Relaxed structures from a DFT study of these cases:
- solid In(tBu)3; molecular crystal, 4 formula units per primitive cell
- gaseous In(tBu)3; 4 formula units per primitive cell

They can include metastable forms, forms that only their symmetry keeps from distorting, and reference structures, such as a clean host or a free molecule. Many lattices were held, and may come from another functional.

The crystal (InC12H27), relaxed in rev-vdW-DF2 with the lattice free:
{"group": "P2_1/c", "cell": {"a": 14.314, "b": 9.263, "c": 10.741, "beta": 104.25}, "sites": [["C", "4e", 0.0241, 0.695, 0.6308], ["C", "4e", 0.1088, 0.5701, 0.1898], ["C", "4e", 0.1185, 0.7231, 0.1414], ["C", "4e", 0.1388, 0.7148, 0.0079], ["C", "4e", 0.1633, 0.1429, 0.1931], ["C", "4e", 0.2507, 0.0793, 0.2888], ["C", "4e", 0.2508, 0.1273, 0.4251], ["C", "4e", 0.3432, 0.1323, 0.2562], ["C", "4e", 0.3502, 0.6071, 0.4713], ["C", "4e", 0.3729, 0.696, 0.3622], ["C", "4e", 0.3925, 0.5918, 0.2608], ["C", "4e", 0.4624, 0.7112, 0.9145], ["H", "4e", 0.0064, 0.6831, 0.7245], ["H", "4e", 0.0257, 0.5863, 0.5896], ["H", "4e", 0.0366, 0.2454, 0.433], ["H", "4e", 0.05, 0.5117, 0.1211], ["H", "4e", 0.079, 0.6571, 0.9405], ["H", "4e", 0.0902, 0.5688, 0.2835], ["H", "4e", 0.0947, 0.111, 0.2145], ["H", "4e", 0.1445, 0.677, 0.4675], ["H", "4e", 0.1605, 0.1108, 0.0932], ["H", "4e", 0.1666, 0.2373, 0.6963], ["H", "4e", 0.175, 0.5057, 0.1991], ["H", "4e", 0.1847, 0.0952, 0.4532], ["H", "4e", 0.206, 0.6543, 0.0107], ["H", "4e", 0.255, 0.2472, 0.4314], ["H", "4e", 0.2867, 0.5366, 0.4383], ["H", "4e", 0.3133, 0.085, 0.4977], ["H", "4e", 0.33, 0.5225, 0.2188], ["H", "4e", 0.3378, 0.6759, 0.5498], ["H", "4e", 0.346, 0.1041, 0.1575], ["H", "4e", 0.3472, 0.2479, 0.7633], ["H", "4e", 0.4086, 0.0895, 0.3225], ["H", "4e", 0.4124, 0.536, 0.5142], ["H", "4e", 0.4135, 0.6489, 0.1817], ["H", "4e", 0.4511, 0.6305, 0.985], ["H", "4e", 0.4532, 0.5187, 0.3048], ["H", "4e", 0.4758, 0.2202, 0.0362], ["H", "4e", 0.485, 0.6527, 0.8373], ["In", "4e", 0.2453, 0.6631, 0.7718]]}

A free molecule (12 C, 27 H and 1 In atoms), relaxed in rev-vdW-DF2:
40
pbc="F F F"
H -0.394 -0.879 -2.974
H -1.805 -1.961 -3.003
H -0.391 -2.383 -2.013
H -3.013 -1.259 0.493
H -1.944 -2.607 0.031
H -3.327 -2.173 -1.001
H -3.012 0.92 -0.89
H -1.955 1.066 -2.316
H -3.338 -0.053 -2.343
H 1.873 1.026 -2.475
H 1.643 2.788 -2.555
H 0.241 1.704 -2.711
H -0.087 3.179 0.775
H 0.494 4.038 -0.668
H -0.923 2.969 -0.787
H 2.284 2.239 1.102
H 2.821 3.091 -0.367
H 3.081 1.337 -0.208
H -1.379 -1.67 2.426
H -0.814 -0.171 3.209
H -0.216 -1.748 3.77
H 2.753 -0.372 1.921
H 1.636 0.581 2.927
H 2.173 -1.026 3.473
H 1.926 -2.521 0.758
H 1.365 -3.126 2.333
H 0.235 -3.05 0.962
In 0.036 0.03 0.064
C -1.017 -1.537 -2.345
C -2.521 -1.754 -0.361
C -2.527 0.352 -1.701
C 1.195 1.844 -2.177
C 0.066 3.076 -0.313
C 2.367 2.149 0.008
C -0.501 -1.171 2.864
C 1.872 -0.438 2.58
C 1.067 -2.519 1.451
C -1.657 -0.789 -1.172
C 1.011 1.922 -0.661
C 0.681 -1.105 1.894

A free molecule (12 C, 27 H and 1 In atoms), relaxed in rev-vdW-DF2:
40
pbc="F F F"
H -0.236 2.041 -2.478
H 1.174 3.12 -2.358
H -0.053 3.117 -1.07
H 2.936 1.309 0.421
H 1.831 2.689 0.641
H 3.005 2.693 -0.695
H 2.651 -0.267 -1.598
H 1.354 0.033 -2.787
H 2.736 1.147 -2.672
H -3.142 0.989 0.289
H -3.914 0.535 -1.247
H -2.5 1.616 -1.253
H -1.152 -1.708 -2.505
H -2.759 -1.04 -2.869
H -1.33 0.02 -2.907
H -3.675 -1.921 -0.706
H -2.916 -1.514 0.853
H -2.093 -2.615 -0.276
H -0.002 0.797 3.25
H 1.66 0.978 2.63
H 1.318 -0.162 3.954
H 1.853 -2.449 1
H 2.755 -0.938 1.292
H 2.405 -2.045 2.641
H -0.543 -2.717 1.919
H 0.063 -2.302 3.542
H -1.297 -1.393 2.838
In -0.064 -0.007 0.074
C 0.495 2.465 -1.771
C 2.315 2.046 -0.113
C 2.041 0.52 -2.074
C -2.932 0.729 -0.763
C -1.794 -0.821 -2.366
C -2.705 -1.7 -0.211
C 0.922 0.249 3.001
C 1.987 -1.612 1.707
C -0.335 -1.874 2.597
C 1.302 1.386 -1.048
C -2.034 -0.505 -0.888
C 0.672 -0.888 2.007
